Relaxed crystal structures

NHS2O4F2 (P21), relaxed in r2SCAN+D4:
{"group": "P2_1", "cell": {"a": 5.164, "b": 7.654, "c": 6.686, "beta": 102.4}, "sites": [["N", "2a", 0.146, 0, 0.2421], ["H", "2a", 0.049, 0.4636, 0.7792], ["S", "2a", 0.2218, 0.1881, 0.3609], ["S", "2a", 0.3236, 0.9065, 0.0992], ["O", "2a", 0.003, 0.2338, 0.4457], ["O", "2a", 0.2111, 0.7411, 0.0417], ["O", "2a", 0.3437, 0.3025, 0.2428], ["O", "2a", 0.4055, 0.4316, 0.8071], ["F", "2a", 0.2676, 0.023, 0.9046], ["F", "2a", 0.4469, 0.1242, 0.5392]]}

SOF2 (Pnma), relaxed in r2SCAN+D4:
{"group": "Pnma", "cell": {"a": 8.752, "b": 6.867, "c": 4.181}, "sites": [["S", "4c", 0.1293, 0.25, 0.1614], ["O", "4c", 0.4713, 0.25, 0.4225], ["F", "8d", 0.1483, 0.0814, 0.4241]]}

SOCl2 (P21/c), relaxed in r2SCAN+D4:
{"group": "P2_1/c", "cell": {"a": 8.799, "b": 5.797, "c": 7.55, "beta": 100.12}, "sites": [["S", "4e", 0.1632, 0.9415, 0.2573], ["O", "4e", 0.0927, 0.7945, 0.3745], ["Cl", "4e", 0.3749, 0.7944, 0.2321], ["Cl", "4e", 0.2519, 0.2304, 0.4089]]}

C2HO2NS2 (P21/c), relaxed in r2SCAN+D4:
{"group": "P2_1/c", "cell": {"a": 3.895, "b": 12.518, "c": 10.77, "beta": 120.74}, "sites": [["N", "4e", -0.0281, 0.1278, 0.107], ["H", "4e", -0.0365, 0.1184, 0.011], ["C", "4e", -0.0377, 0.036, 0.1741], ["C", "4e", 0.0082, 0.2276, 0.1661], ["O", "4e", -0.0701, 0.9469, 0.1235], ["O", "4e", 0.0215, 0.3107, 0.1113], ["S", "4e", 0.001, 0.0571, 0.3422], ["S", "4e", 0.0345, 0.222, 0.3353]]}

SOBr2 (Pca21), relaxed in r2SCAN+D4:
{"group": "Pca2_1", "cell": {"a": 11.754, "b": 3.996, "c": 9.311}, "sites": [["S", "4a", 0.9354, 0.1459, 0.157], ["O", "4a", 0.8621, 0.396, 0.2211], ["Br", "4a", 0.0994, 0.4021, 0.0848], ["Br", "4a", 0.8633, 0.024, 0.9351]]}

C2HO2NS2 (P21/c), relaxed in r2SCAN+D4:
{"group": "P2_1/c", "cell": {"a": 3.848, "b": 6.852, "c": 21.251, "beta": 122.36}, "sites": [["N", "4e", -0.0233, 0.6882, 0.3208], ["H", "4e", -0.2736, 0.6282, 0.2746], ["C", "4e", 0.0033, 0.8864, 0.3281], ["C", "4e", 0.2595, 0.5631, 0.3745], ["O", "4e", -0.2404, 0.0011, 0.2822], ["O", "4e", 0.2491, 0.3877, 0.3702], ["S", "4e", 0.4387, 0.9669, 0.4136], ["S", "4e", -0.3448, 0.689, 0.4544]]}

C2HO2NS2 (P21/c), relaxed in r2SCAN+D4:
{"group": "P2_1/c", "cell": {"a": 5.113, "b": 10.699, "c": 12.758, "beta": 139.82}, "sites": [["N", "4e", -0.0356, 0.1093, 0.1094], ["H", "4e", -0.0265, 0.0141, 0.1004], ["C", "4e", -0.0154, 0.1824, 0.0281], ["C", "4e", -0.0671, 0.1587, 0.1989], ["O", "4e", 0.0063, 0.1425, 0.9453], ["O", "4e", -0.089, 0.0989, 0.2726], ["S", "4e", -0.0226, 0.3439, 0.0516], ["S", "4e", -0.0688, 0.3246, 0.1982]]}

C2HO2NS2 (P21/c), relaxed in rev-vdW-DF2:
{"group": "P2_1/c", "cell": {"a": 5.09, "b": 10.806, "c": 12.687, "beta": 139.6}, "sites": [["N", "4e", -0.0375, 0.1115, 0.104], ["H", "4e", -0.0272, 0.0155, 0.0967], ["C", "4e", -0.0188, 0.1825, 0.0202], ["C", "4e", -0.0678, 0.1625, 0.1943], ["O", "4e", 0.003, 0.1405, 0.9368], ["O", "4e", -0.0888, 0.1038, 0.2701], ["S", "4e", -0.0274, 0.3438, 0.0409], ["S", "4e", -0.0691, 0.3278, 0.1919]]}

C2HO2NS2 (P-1), relaxed in r2SCAN+D4:
{"group": "P-1", "cell": {"a": 5.116, "b": 8.351, "c": 10.877, "alpha": 74.13, "beta": 78.48, "gamma": 83.93}, "sites": [["C", "2i", 0.0323, 0.4863, 0.1827], ["C", "2i", 0.0368, 0.9799, 0.3175], ["C", "2i", 0.4352, 0.3108, 0.1733], ["C", "2i", 0.436, 0.7999, 0.3215], ["H", "2i", 0.2175, 0.8883, 0.4762], ["H", "2i", 0.2229, 0.4113, 0.0215], ["O", "2i", 0.1485, 0.428, 0.8653], ["O", "2i", 0.1488, 0.941, 0.6325], ["O", "2i", 0.3799, 0.7602, 0.8831], ["O", "2i", 0.3906, 0.2845, 0.6256], ["N", "2i", 0.2274, 0.8855, 0.3814], ["N", "2i", 0.2333, 0.4054, 0.1165], ["S", "2i", 0.0533, 0.4556, 0.3476], ["S", "2i", 0.0834, 0.9808, 0.1525], ["S", "2i", 0.3997, 0.3031, 0.3402], ["S", "2i", 0.4258, 0.8247, 0.155]]}
